Relaxed point defects in GaSc2Cu3O6 (P6322)

Each is one defect in a periodic cell, named by the atoms that it adds and removes. Nearby atoms may have rearranged, and its site needn't be the most stable one. Unless it was free, the lattice is the bulk crystal's, which may come from another functional.

One interstitial Ga atom (Cu24Ga9O48Sc16, charge +2, atomic moments summing to 0.9 μB), loosely relaxed in r2SCAN:
97
Lattice="10.8665 0 0 5.4333 9.4107 0 0 0 11.368" pbc="T T T"
Cu 8.972 0 0.007
Cu 6.426 1.652 0.005
Cu 11.665 1.817 0.009
Cu 3.635 3.06 0.02
Cu 6.233 4.747 0.014
Cu 11.657 4.659 -0.001
Cu 3.684 6.348 0.009
Cu 9.063 6.343 0
Cu 6.231 7.581 0.01
Cu 11.856 7.765 0.004
Ga 7.749 9.402 0.06
O 8.974 9.367 1.728
O 6.291 1.655 1.823
O 3.684 3.114 1.842
O 9.131 3.134 1.821
O 6.264 4.645 1.834
O 11.7 4.634 1.823
O 8.997 6.37 1.822
O 14.448 6.361 1.829
O 6.392 7.816 1.846
O 11.852 7.84 1.825
O 14.44 9.344 1.833
O 11.712 1.671 1.85
Ga 5.417 3.142 2.848
Sc 8.133 4.705 2.828
Sc 13.565 4.72 2.818
Ga 13.576 7.845 2.846
Sc 5.44 0.009 2.876
Sc 10.84 0.003 2.882
Sc 8.142 1.577 2.869
Ga 10.838 3.158 2.866
Sc 5.405 6.259 2.923
Sc 10.851 6.271 2.869
Ga 8.139 7.819 2.874
Sc 2.701 1.604 2.958
O 9.856 7.87 3.845
O 4.572 1.633 3.876
O 9.996 1.651 3.867
O 7.139 3.148 3.856
O 12.568 3.169 3.872
O 4.533 4.609 3.868
O 9.975 4.639 3.861
O 7.284 6.339 3.867
O 12.709 6.354 3.856
O 15.285 7.855 3.873
O 7.294 9.318 3.859
O 12.703 9.337 3.858
Cu 4.489 1.592 5.71
Cu 9.908 1.619 5.688
Cu 7.202 3.091 5.689
Cu 12.645 3.109 5.696
Cu 4.549 4.691 5.695
Cu 9.982 4.72 5.688
Cu 7.211 6.296 5.691
Cu 12.633 6.32 5.689
Cu 9.927 7.816 5.68
Cu 15.34 7.788 5.695
Cu 7.33 9.409 5.702
Cu 12.709 9.409 5.687
O 1.86 0.083 7.544
O 7.273 0.072 7.516
O 4.42 1.541 7.544
O 9.854 1.552 7.509
O 1.854 3.064 7.518
O 7.276 3.055 7.521
O 4.541 4.77 7.522
O 9.967 4.798 7.513
O 7.137 6.248 7.514
O 12.573 6.261 7.522
O 4.563 7.759 7.515
O 9.997 7.771 7.512
Ga 2.703 1.584 8.528
Ga 8.143 1.563 8.53
Sc 5.42 3.139 8.513
Sc 10.844 3.148 8.459
Ga 5.407 6.252 8.514
Ga 10.851 6.267 8.532
Sc 8.135 7.805 8.461
Sc 13.575 7.833 8.508
Sc 10.875 9.398 8.495
Sc 16.272 9.406 8.511
Sc 8.129 4.692 8.555
Sc 13.561 4.701 8.554
O 0.953 1.595 9.543
O 9.015 3.051 9.546
O 11.696 4.765 9.548
O 9.122 6.286 9.548
O 6.269 7.733 9.539
O 9.001 0.066 9.55
O 6.421 1.568 9.552
O 3.567 3.041 9.565
O 6.268 4.773 9.56
O 3.695 6.273 9.555
O 11.726 7.755 9.555
O 3.551 0.046 9.658
Cu 4.652 0.013 11.354
Cu 9.122 3.065 11.366

O in place of one Cu atom (Cu23Ga8O49Sc16, charge -1), loosely relaxed in r2SCAN:
96
Lattice="10.8665 0 0 5.4333 9.4107 0 0 0 11.368" pbc="T T T"
Cu 9.028 0.018 0.001
Cu 9.102 6.242 0.009
Cu 6.29 7.793 0.009
O 6.304 1.665 1.819
O 11.726 1.652 1.822
O 3.724 3.163 1.82
O 9.149 3.151 1.825
O 6.315 4.643 1.825
O 11.753 4.635 1.822
O 9.024 6.358 1.833
O 14.448 6.354 1.825
O 6.432 7.872 1.833
O 11.877 7.854 1.82
O 14.46 9.348 1.828
O 9.039 9.356 1.929
Sc 5.401 0.013 2.819
Sc 2.75 1.538 2.787
Sc 8.149 1.575 2.83
Ga 10.883 3.142 2.834
Ga 5.445 3.151 2.84
Sc 5.452 6.298 2.815
Sc 10.877 6.287 2.822
Ga 8.182 7.889 2.835
Ga 13.586 7.855 2.837
Sc 0.015 0.016 2.865
Sc 2.73 4.705 2.863
Sc 8.167 4.732 2.85
O 12.601 3.138 3.85
O 10.026 4.634 3.843
O 15.309 7.846 3.846
O 4.592 1.685 3.873
O 10.001 1.663 3.858
O 7.174 3.156 3.853
O 4.597 4.654 3.854
O 7.303 6.383 3.864
O 12.733 6.356 3.855
O 9.915 7.811 3.895
O 12.736 9.345 3.852
O 7.262 9.354 3.905
Cu 9.934 1.63 5.683
Cu 4.499 1.653 5.702
Cu 1.77 3.067 5.67
Cu 7.206 3.075 5.677
Cu 4.616 4.699 5.679
Cu 10.046 4.695 5.666
Cu 7.239 6.383 5.701
Cu 12.64 6.351 5.679
Cu 9.926 7.753 5.721
Cu 15.341 7.792 5.67
Cu 7.305 9.397 5.734
Cu 12.769 9.396 5.674
O 7.323 0.051 7.501
O 4.433 1.57 7.538
O 9.877 1.566 7.509
O 1.83 3.045 7.498
O 7.262 3.033 7.501
O 4.594 4.757 7.504
O 10.028 4.75 7.487
O 7.161 6.313 7.535
O 12.579 6.293 7.504
O 4.53 7.751 7.491
O 1.887 0.048 7.574
O 9.971 7.745 7.554
Sc 8.143 4.708 8.441
Sc 10.909 9.385 8.443
Ga 2.687 1.6 8.528
Ga 8.159 1.564 8.523
Sc 13.577 4.705 8.458
Ga 5.426 6.26 8.511
Ga 10.857 6.257 8.528
Sc 5.436 9.383 8.493
Sc 5.435 3.122 8.6
Sc 10.851 3.132 8.57
Sc 13.592 7.824 8.583
Sc 8.158 7.852 8.755
O 9.023 0.076 9.54
O 6.452 1.536 9.535
O 0.973 1.556 9.539
O 3.553 3.106 9.536
O 8.991 3.063 9.528
O 6.314 4.77 9.533
O 11.751 4.776 9.528
O 3.689 6.229 9.531
O 9.165 6.153 9.544
O 6.169 7.722 9.544
O 11.716 7.768 9.541
O 3.705 0.243 9.575
O 8.435 8.757 10.555
Cu 11.729 1.628 11.362
Cu 6.45 1.658 11.363
Cu 9.065 3.092 11.362
Cu 3.641 3.215 11.361
Cu 6.307 4.707 11.362
Cu 11.748 4.712 11.361
Cu 3.643 6.292 11.363
Cu 11.857 7.753 11.363

O in place of one Cu atom (Cu23Ga8O49Sc16, charge -3), relaxed in r2SCAN:
96
Lattice="10.8665 0 0 5.4333 9.4107 0 0 0 11.368" pbc="T T T"
Cu 9.231 6.169 0.037
Cu 6.148 7.852 0.037
O 6.292 1.648 1.799
O 11.713 1.63 1.816
O 3.72 3.148 1.798
O 9.142 3.147 1.819
O 6.315 4.631 1.828
O 11.749 4.611 1.824
O 14.434 6.339 1.819
O 11.865 7.837 1.821
O 14.454 9.332 1.817
O 9.038 6.29 1.896
O 6.368 7.854 1.898
O 9.045 9.354 1.918
Sc 2.738 1.52 2.771
Sc 8.145 1.559 2.773
Ga 5.439 3.138 2.817
Ga 10.877 3.123 2.823
Sc 2.721 4.69 2.827
Sc 5.436 6.282 2.822
Sc 10.866 6.265 2.827
Ga 13.576 7.843 2.821
Ga 8.167 7.862 2.756
Sc 10.828 9.399 2.825
Sc 8.162 4.714 2.887
Sc 5.438 9.406 2.882
O 4.585 1.675 3.83
O 9.98 1.655 3.843
O 7.16 3.116 3.841
O 12.603 3.12 3.844
O 4.578 4.625 3.844
O 10.036 4.597 3.846
O 12.735 6.337 3.843
O 15.274 7.831 3.84
O 12.734 9.342 3.841
O 7.286 6.364 3.881
O 9.903 7.807 3.896
O 7.273 9.345 3.894
Cu 4.545 1.716 5.648
Cu 15.277 7.791 5.65
Cu 7.35 0.026 5.668
Cu 9.893 1.671 5.666
Cu 1.793 3.076 5.674
Cu 7.213 3.059 5.666
Cu 10.084 4.644 5.655
Cu 4.603 4.703 5.669
Cu 12.68 6.344 5.667
Cu 7.259 6.447 5.729
Cu 9.87 7.772 5.735
Cu 7.355 9.369 5.728
O 4.49 7.776 7.449
O 1.898 0.084 7.549
O 7.318 0.105 7.492
O 9.869 1.632 7.487
O 4.505 1.694 7.454
O 1.864 3.056 7.504
O 7.294 3.086 7.485
O 10.075 4.734 7.453
O 4.611 4.805 7.49
O 12.611 6.32 7.487
O 7.172 6.379 7.564
O 9.982 7.757 7.562
Sc 0.031 0.007 8.377
Sc 8.176 4.785 8.402
Sc 5.376 0.018 8.467
Ga 2.759 1.569 8.524
Ga 8.159 1.599 8.522
Sc 2.732 4.729 8.464
Ga 5.44 6.32 8.489
Ga 10.886 6.287 8.472
Sc 5.469 3.171 8.585
Sc 10.882 3.152 8.602
Sc 13.584 7.892 8.592
Sc 8.176 7.906 9.215
O 9.045 0.124 9.515
O 3.718 0.282 9.51
O 0.979 1.561 9.529
O 6.46 1.588 9.525
O 3.593 3.145 9.521
O 9 3.105 9.514
O 6.339 4.829 9.528
O 11.792 4.798 9.514
O 9.296 6.068 9.524
O 3.695 6.27 9.513
O 6.03 7.833 9.521
O 11.732 7.793 9.536
O 8.101 7.761 11.109
Cu 11.693 1.562 11.349
Cu 6.416 1.695 11.343
Cu 3.713 3.185 11.338
Cu 9.091 3.217 11.345
Cu 3.758 6.413 11.349
Cu 14.603 9.353 11.344
Cu 6.303 4.72 11.356
Cu 11.577 4.792 11.352
Cu 11.802 7.714 11.36

O in place of one Cu atom (Cu23Ga8O49Sc16, charge -2, atomic moments summing to 1 μB), loosely relaxed in r2SCAN:
96
Lattice="10.8665 0 0 5.4333 9.4107 0 0 0 11.368" pbc="T T T"
Cu 9.269 6.187 0.031
Cu 6.139 7.89 0.022
O 11.708 1.642 1.806
O 6.296 1.658 1.801
O 3.724 3.156 1.798
O 9.138 3.16 1.815
O 6.315 4.647 1.832
O 11.742 4.636 1.816
O 14.458 6.349 1.815
O 11.869 7.831 1.821
O 14.459 9.34 1.81
O 9.063 6.303 1.889
O 6.363 7.866 1.882
O 9.036 9.345 1.894
Sc 2.736 1.526 2.759
Sc 8.139 1.566 2.795
Ga 5.442 3.145 2.822
Ga 10.878 3.137 2.815
Sc 2.724 4.693 2.829
Ga 13.58 7.849 2.816
Ga 8.168 7.868 2.767
Sc 10.83 9.406 2.807
Sc 0.009 0.013 2.894
Sc 8.161 4.724 2.889
Sc 5.447 6.289 2.858
Sc 10.878 6.28 2.882
O 4.581 1.673 3.826
O 9.981 1.669 3.839
O 7.162 3.13 3.846
O 12.601 3.128 3.835
O 4.577 4.631 3.849
O 12.756 6.341 3.848
O 15.28 7.847 3.84
O 12.732 9.344 3.837
O 10.032 4.604 3.851
O 7.301 6.381 3.889
O 9.902 7.827 3.903
O 7.278 9.351 3.889
Cu 7.334 0.027 5.667
Cu 4.539 1.7 5.651
Cu 9.891 1.686 5.662
Cu 1.797 3.076 5.667
Cu 7.211 3.065 5.672
Cu 4.603 4.706 5.675
Cu 10.08 4.653 5.663
Cu 12.693 6.343 5.67
Cu 7.275 6.47 5.743
Cu 9.863 7.78 5.743
Cu 15.293 7.792 5.652
Cu 7.354 9.363 5.725
O 7.306 0.1 7.493
O 9.86 1.643 7.482
O 4.496 1.669 7.466
O 1.864 3.046 7.498
O 7.295 3.093 7.493
O 10.075 4.743 7.464
O 4.623 4.811 7.495
O 12.616 6.316 7.489
O 4.504 7.769 7.453
O 1.902 0.056 7.55
O 7.19 6.398 7.59
O 9.965 7.754 7.574
Sc 0.018 0.024 8.353
Sc 2.742 4.717 8.446
Sc 8.184 4.771 8.422
Sc 5.372 0.013 8.493
Ga 2.759 1.554 8.534
Ga 8.152 1.598 8.517
Ga 5.44 6.323 8.511
Ga 10.905 6.286 8.472
Sc 5.464 3.168 8.578
Sc 10.885 3.154 8.591
Sc 13.589 7.892 8.577
Sc 8.161 7.876 9.095
O 9.038 0.129 9.514
O 3.68 0.219 9.531
O 0.978 1.559 9.522
O 6.453 1.587 9.528
O 3.59 3.127 9.52
O 9.002 3.102 9.524
O 6.34 4.828 9.532
O 11.808 4.791 9.52
O 9.324 6.087 9.534
O 3.696 6.266 9.522
O 11.746 7.79 9.54
O 6.024 7.874 9.525
O 7.959 7.509 11.052
Cu 11.696 1.599 11.341
Cu 6.419 1.697 11.346
Cu 3.703 3.202 11.338
Cu 14.536 9.4 11.342
Cu 9.08 3.153 11.35
Cu 6.297 4.705 11.36
Cu 11.685 4.773 11.351
Cu 3.68 6.346 11.351
Cu 11.845 7.725 11.36

O in place of one Sc atom (Cu24Ga8O49Sc15, charge -1, atomic moments summing to 2.1 μB), loosely relaxed in r2SCAN:
96
Lattice="10.8665 0 0 5.4333 9.4107 0 0 0 11.368" pbc="T T T"
Cu 3.595 0 0.009
Cu 6.378 1.631 0.01
Cu 3.654 3.039 0.037
Cu 9.079 3.204 0.007
Cu 6.289 4.715 0.036
Cu 11.725 4.689 0.041
Cu 9.054 6.316 0.038
Cu 14.458 6.329 0.01
Cu 11.833 7.762 0.021
O 9.801 0.504 1.555
O 13.961 9.125 1.623
O 6.353 1.652 1.825
O 11.861 1.911 1.764
O 9.147 3.251 1.812
O 14.423 6.311 1.824
O 6.597 7.674 1.761
O 11.839 7.798 1.849
O 9.069 9.333 1.814
O 3.743 3.091 1.851
O 6.289 4.644 1.854
O 11.757 4.675 1.857
O 9.044 6.326 1.858
Sc 5.462 0.028 2.849
Sc 8.352 1.506 2.788
Sc 5.447 6.44 2.848
Sc 2.596 1.475 2.878
Ga 5.464 3.134 2.855
Ga 10.886 3.128 2.858
Sc 2.766 4.649 2.85
Sc 8.126 4.7 2.897
Sc 10.854 6.255 2.873
Ga 8.147 7.853 2.858
Ga 13.559 7.733 2.985
O 4.589 1.645 3.866
O 7.195 3.078 3.851
O 12.627 3.154 3.92
O 4.613 4.636 3.873
O 10.007 4.66 3.899
O 7.303 6.337 3.916
O 12.692 6.261 3.909
O 15.185 7.727 3.914
O 9.935 7.847 3.882
O 7.499 9.273 3.948
O 12.755 9.323 3.871
O 9.955 1.866 3.952
Cu 7.27 0.026 5.677
Cu 4.507 1.589 5.68
Cu 9.893 1.834 5.72
Cu 7.265 3.044 5.67
Cu 12.668 3.149 5.728
Cu 4.575 4.737 5.691
Cu 10.026 4.669 5.716
Cu 12.652 6.217 5.722
Cu 7.22 6.327 5.721
Cu 15.304 7.717 5.694
Cu 9.93 7.837 5.703
Cu 7.469 9.324 5.721
O 1.854 0.079 7.533
O 7.25 0.095 7.502
O 4.436 1.564 7.517
O 9.874 1.581 7.532
O 7.294 3.071 7.51
O 4.551 4.792 7.534
O 9.994 4.784 7.548
O 12.575 6.233 7.543
O 7.158 6.264 7.548
O 4.597 7.763 7.514
O 10.01 7.766 7.539
O 1.863 3.077 7.555
Sc 13.581 7.834 8.419
Ga 2.716 1.569 8.539
Ga 8.142 1.582 8.517
Sc 5.431 3.144 8.498
Sc 10.867 3.14 8.546
Sc 8.149 7.843 8.532
Sc 5.435 9.41 8.526
Sc 5.425 0.002 8.56
Sc 2.717 4.702 8.604
Sc 8.144 4.706 8.566
Ga 5.43 6.277 8.551
Ga 10.861 6.269 8.556
O 8.989 0.066 9.47
O 0.989 1.558 9.546
O 6.425 1.581 9.545
O 3.696 6.306 9.55
O 6.293 7.775 9.548
O 3.576 0.076 9.552
O 3.597 3.045 9.568
O 9.007 3.062 9.556
O 6.278 4.775 9.564
O 11.716 4.779 9.58
O 9.14 6.282 9.57
O 11.748 7.763 9.551
Cu 14.005 9.195 11.206
Cu 11.861 1.806 11.361
Cu 6.526 7.679 11.36

O in place of one Sc atom (Cu24Ga8O49Sc15, charge -3), loosely relaxed in r2SCAN:
96
Lattice="10.8665 0 0 5.4333 9.4107 0 0 0 11.368" pbc="T T T"
Cu 1.063 1.546 0.013
Cu 8.733 2.841 0.205
O 6.281 1.633 1.828
O 11.707 1.639 1.828
O 3.709 3.127 1.82
O 6.298 4.621 1.837
O 11.715 4.602 1.807
O 8.97 6.332 1.825
O 14.449 6.344 1.801
O 6.415 7.829 1.81
O 11.854 7.841 1.795
O 8.998 9.324 1.803
O 14.427 9.331 1.832
O 9.117 3.13 1.936
Sc 2.7 1.556 2.819
Ga 5.419 3.127 2.835
Ga 10.864 3.125 2.849
Sc 13.567 4.698 2.8
Sc 5.422 6.267 2.828
Sc 10.856 6.259 2.77
Ga 8.137 7.834 2.828
Ga 13.578 7.83 2.815
Sc 10.85 9.399 2.807
Sc 16.291 9.403 2.818
Sc 8.129 1.552 2.89
Sc 8.138 4.705 2.905
O 4.552 1.626 3.832
O 12.59 3.133 3.82
O 4.55 4.625 3.836
O 10.024 4.639 3.826
O 12.711 6.342 3.799
O 9.87 7.826 3.812
O 15.298 7.833 3.839
O 7.28 9.322 3.823
O 12.694 9.3 3.832
O 10.013 1.618 3.853
O 7.118 3.128 3.866
O 7.263 6.357 3.863
Cu 1.897 3.021 5.641
Cu 10.016 4.89 5.63
Cu 12.66 6.349 5.631
Cu 9.948 7.779 5.649
Cu 1.88 0.017 5.651
Cu 4.479 1.632 5.669
Cu 9.87 1.55 5.674
Cu 7.214 3.108 5.692
Cu 4.59 4.715 5.676
Cu 7.238 6.287 5.701
Cu 4.516 7.802 5.68
Cu 12.726 9.35 5.657
O 2.066 3.02 7.416
O 9.944 5.07 7.389
O 12.645 6.31 7.44
O 7.271 0.015 7.471
O 1.875 0.077 7.46
O 9.764 1.458 7.455
O 4.504 1.587 7.49
O 7.334 3.064 7.501
O 4.601 4.796 7.496
O 7.196 6.235 7.519
O 4.624 7.785 7.498
O 10.018 7.833 7.468
Ga 8.146 1.487 8.409
Sc 5.426 0.001 8.509
Sc 10.892 0.177 8.534
Ga 2.712 1.6 8.51
Sc 5.476 3.182 8.521
Sc 13.476 4.626 8.481
Ga 5.48 6.276 8.516
Ga 10.897 6.274 8.502
Sc 8.144 7.84 8.469
Sc 13.642 7.801 8.519
Sc 8.39 4.632 8.591
O 9.003 0.041 9.547
O 3.611 0.065 9.509
O 6.394 1.541 9.514
O 3.641 3.076 9.546
O 6.364 4.798 9.547
O 3.757 6.244 9.512
O 6.303 7.791 9.516
O 11.767 7.822 9.508
O 1.169 1.411 9.611
O 11.884 5.064 9.592
O 9.165 6.398 9.556
O 9.833 3.642 9.703
O 8.532 2.845 9.781
Cu 3.535 0.005 11.331
Cu 6.388 1.596 11.348
Cu 3.67 6.291 11.33
Cu 6.374 7.803 11.335
Cu 11.806 7.774 11.328
Cu 8.947 0.014 11.365
Cu 3.672 3.083 11.357
Cu 6.307 4.707 11.365
Cu 11.75 4.827 11.356
Cu 9.097 6.408 11.366

O in place of one Sc atom (Cu24Ga8O49Sc15, charge -2, atomic moments summing to 1 μB), loosely relaxed in r2SCAN:
96
Lattice="10.8665 0 0 5.4333 9.4107 0 0 0 11.368" pbc="T T T"
Cu 1.078 1.54 0.008
Cu 9.086 6.423 -0.001
Cu 8.715 2.852 0.17
O 6.304 1.641 1.822
O 11.716 1.643 1.82
O 3.716 3.129 1.814
O 6.303 4.623 1.829
O 11.717 4.607 1.813
O 8.976 6.337 1.824
O 14.447 6.343 1.8
O 6.416 7.829 1.809
O 11.855 7.842 1.791
O 9.002 9.328 1.801
O 14.426 9.344 1.826
O 9.114 3.125 1.91
Sc 2.707 1.563 2.825
Ga 5.424 3.133 2.831
Ga 10.867 3.129 2.844
Sc 13.576 4.696 2.815
Sc 5.422 6.267 2.833
Sc 10.857 6.265 2.777
Ga 8.139 7.836 2.83
Ga 13.58 7.832 2.808
Sc 10.851 9.399 2.807
Sc 16.293 9.406 2.816
Sc 8.141 1.551 2.927
Sc 8.139 4.711 2.895
O 4.568 1.628 3.828
O 12.591 3.133 3.823
O 4.558 4.625 3.843
O 10.017 4.639 3.832
O 12.711 6.344 3.802
O 9.871 7.83 3.819
O 15.298 7.839 3.836
O 7.283 9.325 3.821
O 12.695 9.297 3.832
O 10.023 1.628 3.854
O 7.125 3.135 3.866
O 7.266 6.357 3.867
Cu 1.877 0.017 5.649
Cu 1.906 3.019 5.641
Cu 10 4.902 5.641
Cu 12.654 6.344 5.634
Cu 4.486 1.638 5.666
Cu 9.879 1.553 5.674
Cu 7.208 3.111 5.693
Cu 4.59 4.708 5.681
Cu 7.248 6.279 5.705
Cu 4.515 7.81 5.677
Cu 9.947 7.764 5.655
Cu 12.724 9.337 5.655
O 2.07 3.017 7.415
O 9.946 5.031 7.405
O 12.63 6.305 7.443
O 7.265 0.005 7.466
O 1.873 0.074 7.457
O 9.76 1.46 7.454
O 4.506 1.581 7.487
O 7.333 3.062 7.5
O 4.597 4.795 7.5
O 7.199 6.229 7.525
O 4.62 7.782 7.496
O 10.011 7.815 7.473
Ga 8.137 1.475 8.39
Sc 10.887 0.173 8.523
Ga 2.712 1.596 8.505
Sc 5.468 3.175 8.508
Sc 13.466 4.625 8.482
Ga 5.47 6.276 8.518
Ga 10.891 6.272 8.511
Sc 8.134 7.848 8.479
Sc 13.639 7.794 8.517
Sc 10.858 9.406 8.503
Sc 8.359 4.653 8.584
O 8.997 0.045 9.546
O 3.615 0.066 9.512
O 6.41 1.541 9.52
O 3.641 3.071 9.545
O 6.359 4.791 9.545
O 3.749 6.239 9.515
O 6.295 7.787 9.518
O 11.763 7.822 9.511
O 1.168 1.404 9.608
O 11.872 5.056 9.599
O 9.155 6.393 9.559
O 8.549 2.858 9.754
O 9.838 3.642 9.75
Cu 3.539 0.009 11.332
Cu 6.397 1.602 11.349
Cu 3.656 6.284 11.331
Cu 6.371 7.803 11.336
Cu 11.807 7.78 11.327
Cu 8.948 0.012 11.362
Cu 3.678 3.082 11.354
Cu 6.305 4.708 11.361
Cu 11.758 4.84 11.364

O in place of one Ga atom (Cu24Ga7O49Sc16, charge -1, atomic moments summing to 2.1 μB), loosely relaxed in r2SCAN:
96
Lattice="10.8665 0 0 5.4333 9.4107 0 0 0 11.368" pbc="T T T"
Cu 11.815 7.762 -0.001
O 0.969 1.232 1.642
O 11.842 5.046 1.645
O 8.871 3.14 1.729
O 6.257 1.647 1.801
O 3.728 3.138 1.796
O 6.258 4.631 1.804
O 8.989 6.382 1.791
O 14.444 6.368 1.8
O 6.42 7.791 1.806
O 11.854 7.892 1.81
O 9.009 9.323 1.8
O 14.419 9.309 1.789
Sc 5.417 0.015 2.822
Sc 2.625 1.592 2.771
Sc 8.194 1.599 2.82
Sc 8.191 4.68 2.818
Sc 13.503 4.691 2.76
Sc 5.423 6.262 2.828
Ga 8.125 7.85 2.83
Ga 13.56 7.839 2.834
Sc 10.838 0.025 2.873
Ga 5.427 3.138 2.852
Sc 10.831 6.242 2.884
O 12.161 3.138 3.328
O 15.27 7.79 3.849
O 4.614 1.62 3.851
O 7.139 3.137 3.868
O 4.618 4.653 3.854
O 12.72 6.339 3.875
O 7.251 6.381 3.854
O 9.839 7.897 3.853
O 7.29 9.345 3.875
O 12.682 9.305 3.852
O 9.83 1.374 3.951
O 9.821 4.895 3.958
O 2.506 3.158 4.194
Cu 9.782 1.425 5.712
Cu 4.513 1.607 5.668
Cu 7.17 3.097 5.677
Cu 4.576 4.703 5.673
Cu 9.813 4.875 5.721
Cu 7.242 6.31 5.668
Cu 12.695 6.346 5.684
Cu 9.869 7.803 5.666
Cu 15.303 7.78 5.663
Cu 7.342 9.363 5.682
Cu 12.751 9.401 5.661
Cu 2.15 3.129 5.911
O 1.849 0.063 7.503
O 7.262 0.074 7.496
O 4.416 1.557 7.506
O 9.837 1.578 7.525
O 7.264 3.056 7.503
O 4.539 4.783 7.51
O 9.972 4.767 7.53
O 7.134 6.267 7.503
O 12.582 6.267 7.507
O 4.544 7.746 7.493
O 9.987 7.762 7.497
O 1.816 3.051 7.647
Ga 8.117 1.559 8.521
Sc 5.415 3.135 8.495
Sc 8.114 4.704 8.522
Ga 5.413 6.268 8.519
Ga 10.842 6.277 8.487
Sc 8.126 7.831 8.51
Sc 13.561 7.842 8.5
Sc 10.846 9.404 8.512
Sc 16.271 9.393 8.462
Ga 2.704 1.547 8.552
Sc 10.821 3.13 8.559
Sc 13.569 4.712 8.567
O 3.563 0.062 9.533
O 8.991 0.063 9.52
O 0.955 1.524 9.498
O 6.401 1.56 9.526
O 3.587 3.05 9.546
O 8.966 3.052 9.524
O 6.266 4.775 9.529
O 11.686 4.803 9.499
O 3.691 6.287 9.535
O 9.118 6.276 9.524
O 6.271 7.767 9.52
O 11.708 7.763 9.529
Cu 0.974 1.195 11.273
Cu 8.824 3.1 11.335
Cu 11.823 5.065 11.279
Cu 14.411 9.362 11.348
Cu 6.359 1.673 11.359
Cu 3.742 3.098 11.359
Cu 6.283 4.648 11.359
Cu 14.453 6.342 11.359
Cu 9.04 6.367 11.351
Cu 6.365 7.849 11.357
Cu 8.942 9.373 11.36

O in place of one Ga atom (Cu24Ga7O49Sc16, charge -3), loosely relaxed in r2SCAN:
96
Lattice="10.8665 0 0 5.4333 9.4107 0 0 0 11.368" pbc="T T T"
O 0.984 1.207 1.635
O 11.84 5.062 1.648
O 8.878 3.139 1.745
O 6.259 1.648 1.806
O 3.73 3.139 1.798
O 6.261 4.63 1.809
O 8.984 6.379 1.798
O 14.446 6.37 1.805
O 6.419 7.779 1.809
O 11.855 7.902 1.815
O 9.016 9.318 1.803
O 14.415 9.311 1.794
Sc 13.489 4.689 2.75
Sc 5.422 0.015 2.822
Sc 2.621 1.589 2.755
Sc 8.198 1.599 2.826
Sc 8.2 4.678 2.824
Sc 5.42 6.259 2.828
Ga 8.123 7.848 2.83
Ga 13.557 7.839 2.834
Sc 10.838 0.028 2.852
Ga 5.429 3.138 2.852
Sc 10.837 6.245 2.866
O 12.17 3.138 3.302
O 4.616 1.623 3.849
O 15.27 7.789 3.848
O 9.835 1.367 3.946
O 7.14 3.138 3.872
O 4.617 4.65 3.854
O 12.721 6.337 3.878
O 7.247 6.38 3.858
O 9.836 7.902 3.853
O 7.285 9.346 3.868
O 12.682 9.306 3.858
O 9.826 4.906 3.956
O 2.501 3.146 4.195
Cu 9.815 1.459 5.712
Cu 4.52 1.605 5.667
Cu 7.182 3.095 5.682
Cu 4.566 4.7 5.674
Cu 9.857 4.842 5.722
Cu 7.229 6.319 5.673
Cu 12.689 6.332 5.689
Cu 9.875 7.805 5.667
Cu 15.307 7.783 5.663
Cu 7.321 9.363 5.678
Cu 12.729 9.4 5.67
Cu 2.114 3.155 5.907
O 1.846 0.061 7.501
O 7.257 0.075 7.506
O 4.418 1.555 7.506
O 9.837 1.578 7.53
O 7.265 3.06 7.511
O 4.532 4.784 7.515
O 9.968 4.767 7.536
O 7.133 6.261 7.508
O 12.585 6.263 7.516
O 4.545 7.751 7.494
O 9.986 7.762 7.5
O 1.823 3.062 7.648
Ga 2.706 1.547 8.542
Ga 8.118 1.56 8.523
Sc 5.413 3.135 8.49
Sc 8.12 4.702 8.536
Ga 5.412 6.269 8.518
Ga 10.841 6.275 8.491
Sc 8.125 7.832 8.51
Sc 13.558 7.842 8.505
Sc 10.844 9.401 8.526
Sc 16.271 9.399 8.473
Sc 10.82 3.132 8.559
Sc 13.566 4.712 8.596
O 3.558 0.061 9.525
O 8.991 0.063 9.513
O 0.958 1.534 9.474
O 6.397 1.564 9.521
O 3.592 3.044 9.54
O 8.966 3.052 9.524
O 6.263 4.773 9.526
O 11.682 4.795 9.487
O 3.696 6.294 9.531
O 9.115 6.28 9.52
O 6.27 7.766 9.511
O 11.708 7.761 9.52
Cu 0.951 1.298 11.258
Cu 8.877 3.102 11.343
Cu 11.799 4.961 11.276
Cu 14.41 9.366 11.346
Cu 6.349 1.654 11.358
Cu 3.726 3.093 11.358
Cu 6.276 4.659 11.36
Cu 9.041 6.365 11.351
Cu 14.467 6.354 11.36
Cu 6.363 7.824 11.353
Cu 11.81 7.782 11.363
Cu 8.953 9.37 11.357
